Relaxed crystal structures

IrTe6I3 (R-3c), relaxed in r2SCAN+D4:
{"group": "R-3c", "cell": {"a": 15.559, "c": 10.018}, "sites": [["Ir", "6a", 0, 0, 0.25], ["Te", "36f", 0.0685, 0.1621, 0.0959], ["I", "18e", 0.7323, 0, 0.25]]}

ThTe2I2 (C2/m), relaxed in r2SCAN+D4:
{"group": "C2/m", "cell": {"a": 7.718, "b": 14.445, "c": 7.837, "beta": 110.23}, "sites": [["Th", "4g", 0, 0.1424, 0], ["Te", "4i", 0.1287, 0, 0.3375], ["Te", "4i", 0.3398, 0, 0.1193], ["I", "8j", 0.2702, 0.2912, 0.2524]]}

YTeI (Pmmn), relaxed in r2SCAN+D4:
{"group": "Pmmn", "origin": 2, "cell": {"a": 4.341, "b": 6.108, "c": 8.781}, "sites": [["Y", "2b", 0.25, 0.75, 0.1339], ["Te", "2a", 0.25, 0.25, 0.1148], ["I", "2a", 0.25, 0.25, 0.6239]]}

Y7Te8I5 (Cm), relaxed in r2SCAN+D4:
{"group": "Cm", "cell": {"a": 33.272, "b": 4.343, "c": 10.732, "beta": 101.34}, "sites": [["Y", "2a", 0.5385, 0, 0.1923], ["Y", "2a", 0.6926, 0, 0.9591], ["Y", "2a", 0.846, 0, 0.7255], ["Y", "2a", -0.002, 0, 0.4824], ["Y", "2a", 0.1572, 0, 0.2793], ["Y", "2a", 0.3105, 0, 0.0472], ["Y", "2a", 0.4632, 0, 0.8157], ["Te", "2a", 0.0044, 0, -0.0043], ["Te", "2a", 0.0775, 0, 0.3811], ["Te", "2a", 0.2311, 0, 0.1485], ["Te", "2a", 0.3843, 0, 0.916], ["Te", "2a", 0.4626, 0, 0.3061], ["Te", "2a", 0.6192, 0, 0.0899], ["Te", "2a", 0.7723, 0, 0.8562], ["Te", "2a", 0.9266, 0, 0.6255], ["I", "2a", 0.1551, 0, 0.7729], ["I", "2a", 0.3097, 0, 0.5391], ["I", "2a", 0.5395, 0, 0.6844], ["I", "2a", 0.6945, 0, 0.4651], ["I", "2a", 0.848, 0, 0.2315]]}
